Relaxed surfaces of Mg2Cd2TeSe3 (C2)

Miller indices refer to the conventional cell with roughly a = 13.8 Å, b = 6.2 Å, c = 6.2 Å, beta = 116.6°. A slab's termination, or an adsorbate's site, needn't be the most stable one. Unless it was free, the lattice is the bulk crystal's, which may come from another functional.

A (11-1) slab (6 Cd, 6 Mg, 9 Se and 3 Te atoms), relaxed in r2SCAN+rVV10 with the first 8 atoms held:
24
Lattice="7.4913 0 0 -2.4948 7.0822 0 0 0 25.358" pbc="T T F"
Cd 3.131 1.68 11.524
Se 5.627 2.626 11.567
Se 0.588 6.1 11.649
Mg -1.82 5.193 11.736
Se 4.332 6.09 13.726
Cd 6.778 1.656 13.767
Te 1.897 2.637 13.834
Mg 1.867 5.399 13.769
Se 0.725 6.131 7.104
Se 5.674 2.472 7.211
Cd -1.497 4.976 7.689
Mg 3.434 1.473 7.761
Mg -0.656 1.862 9.389
Se 1.82 2.569 9.378
Cd 1.729 5.238 9.363
Te 4.35 6.191 9.536
Se 5.553 2.591 15.945
Se 0.596 6.184 15.851
Cd 5.551 5.288 15.979
Mg 3.159 1.66 16.153
Cd 2.152 4.952 17.543
Mg -0.303 1.585 17.573
Se 1.928 2.483 18.216
Te 4.487 6.088 18.438

A (101) slab (10 Cd, 10 Mg, 15 Se and 5 Te atoms), relaxed in r2SCAN+rVV10:
40
Lattice="6.128 0 0 0 17.2948 0 0 0 23.3143" pbc="T T F"
Te 1.552 15.142 6.969
Se 1.487 10.805 7.146
Se 1.457 2.29 7.25
Se 1.448 6.422 7.221
Mg 0.393 8.628 7.693
Cd 0.252 0.093 7.849
Cd 0.165 12.924 7.799
Mg 0.201 4.362 7.865
Mg 2.958 2.197 9.296
Cd 2.795 10.897 9.427
Mg 2.914 15.153 9.402
Se 4.32 0.015 9.455
Se 4.403 4.313 9.499
Cd 2.75 6.414 9.501
Te 4.462 8.643 9.479
Se 4.388 13.04 9.569
Se 1.365 15.104 11.509
Mg 6.018 12.979 11.561
Cd 5.874 17.242 11.603
Te 1.456 2.176 11.657
Cd 5.874 4.405 11.711
Se 1.301 10.824 11.657
Se 1.365 6.544 11.805
Mg 6.018 8.669 11.753
Se 4.388 8.608 13.745
Se 4.403 0.04 13.815
Te 4.462 13.005 13.836
Cd 2.75 15.234 13.813
Se 4.32 4.338 13.859
Mg 2.914 6.495 13.912
Cd 2.795 10.751 13.887
Mg 2.958 2.156 14.019
Mg 0.201 17.286 15.45
Cd 0.252 4.26 15.465
Cd 0.165 8.724 15.515
Mg 0.393 13.02 15.621
Se 1.457 2.063 16.064
Se 1.448 15.225 16.093
Se 1.487 10.842 16.168
Te 1.552 6.505 16.345

A (11-1) slab (6 Cd, 6 Mg, 9 Se and 3 Te atoms), relaxed in r2SCAN+rVV10 with the first 8 atoms held:
24
Lattice="7.4913 0 0 -2.4948 7.0822 0 0 0 25.3917" pbc="T T F"
Se 1.826 2.556 11.524
Mg -0.639 1.865 11.567
Cd 1.777 5.204 11.565
Te 4.387 6.186 11.632
Cd 3.131 1.68 13.655
Se 5.627 2.626 13.699
Se 0.588 6.1 13.781
Mg -1.82 5.193 13.868
Te 2.007 2.539 6.997
Se 4.365 6.068 7.041
Cd -0.366 1.435 7.791
Mg 2.162 5.14 7.76
Cd 5.566 5.258 9.221
Mg 3.1 1.713 9.407
Se 0.578 6.2 9.411
Se 5.533 2.6 9.503
Te 1.856 2.65 15.947
Mg 1.859 5.412 15.94
Se 4.339 6.098 15.875
Cd 6.719 1.678 15.96
Cd -1.501 4.976 17.573
Mg 3.488 1.445 17.75
Se 0.765 6.075 18.146
Se 5.699 2.499 18.252

A (210) slab (10 Cd, 10 Mg, 15 Se and 5 Te atoms), relaxed in r2SCAN+rVV10 with the first 8 atoms held:
40
Lattice="6.1295 0 0 0.0428 17.323 0 0 0 23.2351" pbc="T T F"
Cd 1.624 1.146 11.521
Se 3.108 3.34 11.543
Se 3.06 7.621 11.592
Mg 1.496 9.665 11.593
Cd 1.548 14.189 11.572
Se 3.198 16.284 11.593
Mg 1.676 5.456 11.714
Te 3.129 11.893 11.652
Te 3.296 16.236 7.001
Se 3.236 7.74 7.07
Se 3.144 11.906 7.13
Se 3.279 3.258 7.179
Cd 2.151 5.503 7.731
Cd 1.895 1.165 7.777
Mg 1.972 9.787 7.753
Mg 1.946 14.007 7.752
Cd 4.552 7.723 9.337
Cd 4.659 11.955 9.275
Mg 4.552 3.179 9.38
Se 0.095 9.797 9.443
Se 6.163 14.16 9.394
Mg 4.663 16.257 9.416
Se 6.053 1.087 9.481
Te 0.024 5.431 9.492
Se 0.088 5.496 13.737
Se 6.148 9.806 13.69
Se 6.105 14.108 13.725
Te 0.033 1.087 13.828
Cd 4.565 3.394 13.798
Cd 4.586 7.633 13.821
Mg 4.578 16.171 13.798
Mg 4.736 11.943 13.949
Cd 2.015 14.139 15.341
Cd 2.003 9.85 15.379
Mg 2.16 1.122 15.531
Mg 1.869 5.37 15.514
Se 3.271 11.998 16.035
Se 3.315 16.261 15.996
Se 3.198 3.329 16.051
Te 3.259 7.585 16.289

A (30-1) slab (10 Cd, 10 Mg, 15 Se and 5 Te atoms), relaxed in r2SCAN+rVV10:
40
Lattice="6.128 0 0 0 17.3554 0 0 0 23.1552" pbc="T T F"
Te 1.472 6.493 6.871
Se 1.475 2.141 7.067
Se 1.397 10.742 7.213
Se 1.326 15.252 7.175
Mg 2.719 4.221 7.691
Mg 2.794 8.729 7.691
Cd 2.464 13.02 7.742
Cd 2.677 17.342 7.827
Cd 0.018 2.181 9.258
Cd 0.075 6.477 9.287
Se 4.586 4.341 9.385
Se 4.627 8.649 9.418
Mg 0.075 10.684 9.383
Te 4.694 13.01 9.381
Mg 0.111 15.31 9.41
Se 4.658 17.33 9.512
Mg 3.2 4.457 11.535
Cd 3.015 8.676 11.547
Te 1.626 2.161 11.578
Se 1.537 6.444 11.559
Se 1.449 10.838 11.578
Cd 3.015 13.001 11.609
Se 1.537 15.233 11.596
Mg 3.2 17.22 11.621
Se 4.658 4.347 13.644
Mg 0.111 6.367 13.745
Se 4.627 13.028 13.737
Te 4.694 8.667 13.775
Mg 0.075 10.993 13.772
Se 4.586 17.335 13.77
Cd 0.018 2.14 13.897
Cd 0.075 15.2 13.868
Cd 2.677 4.334 15.328
Cd 2.464 8.656 15.413
Mg 2.719 0.101 15.464
Mg 2.794 12.948 15.464
Se 1.397 10.935 15.942
Se 1.326 6.425 15.981
Se 1.475 2.18 16.089
Te 1.472 15.184 16.284
